Relaxed surfaces of MnO (Fm-3m)

Miller indices refer to the conventional cell with roughly a = 4.4 Å. A slab's termination, or an adsorbate's site, needn't be the most stable one. Unless it was free, the lattice is the bulk crystal's, which may come from another functional.

A (100) slab (8 Mn and 8 O atoms), relaxed in RPBE:
16
Lattice="3.214 0 0 0 6.2683 0 0 0 21.0093" pbc="T T F"
Mn 1.607 1.452 7.202
O 0 3.058 7.166
Mn 1.607 4.586 7.202
O 0 6.192 7.166
Mn 0 0.014 9.365
O 1.607 1.574 9.401
Mn 0 3.148 9.365
O 1.607 4.708 9.401
O 0 0.074 11.608
Mn 1.607 1.634 11.645
O 0 3.208 11.608
Mn 1.607 4.768 11.645
Mn 0 0.196 13.807
O 1.607 1.724 13.843
Mn 0 3.33 13.807
O 1.607 4.859 13.843

A (100) slab with N added as an adsorbate (16 Mn, 1 N and 16 O atoms, net moment 3 μB), relaxed in RPBE with the first 16 atoms held:
33
Lattice="-6.4279 0 0 -3.214 -6.2683 0 0 0 21.0093" pbc="T T F"
O -6.428 -3.211 5.916
O -3.214 -3.211 5.916
O -6.428 -0.076 5.916
O -3.214 -0.076 5.916
Mn -8.035 -4.817 5.952
Mn -4.821 -4.817 5.952
Mn -4.821 -1.683 5.952
Mn -1.607 -1.683 5.952
Mn -6.428 -6.255 8.115
Mn -3.214 -6.255 8.115
Mn -6.428 -3.121 8.115
Mn -3.214 -3.121 8.115
O -8.035 -4.694 8.151
O -4.821 -4.694 8.151
O -4.821 -1.56 8.151
O -1.607 -1.56 8.151
O -3.43 -6.052 10.293
Mn -8.233 -4.75 10.349
O -6.736 -6.071 10.49
Mn -5.015 -4.838 10.573
O -5.794 -2.958 10.697
Mn -4.187 -1.711 10.679
O -2.48 -2.923 10.761
Mn -0.955 -1.543 10.756
Mn -7.136 -5.809 12.845
O -5.33 -4.859 12.909
Mn -5.72 -2.836 12.893
O -4.083 -1.595 12.917
Mn -2.489 -2.884 12.951
O -0.858 -1.495 12.972
O -8.856 -4.88 13.232
Mn -3.944 -5.948 13.751
N -4.101 -6.075 15.267
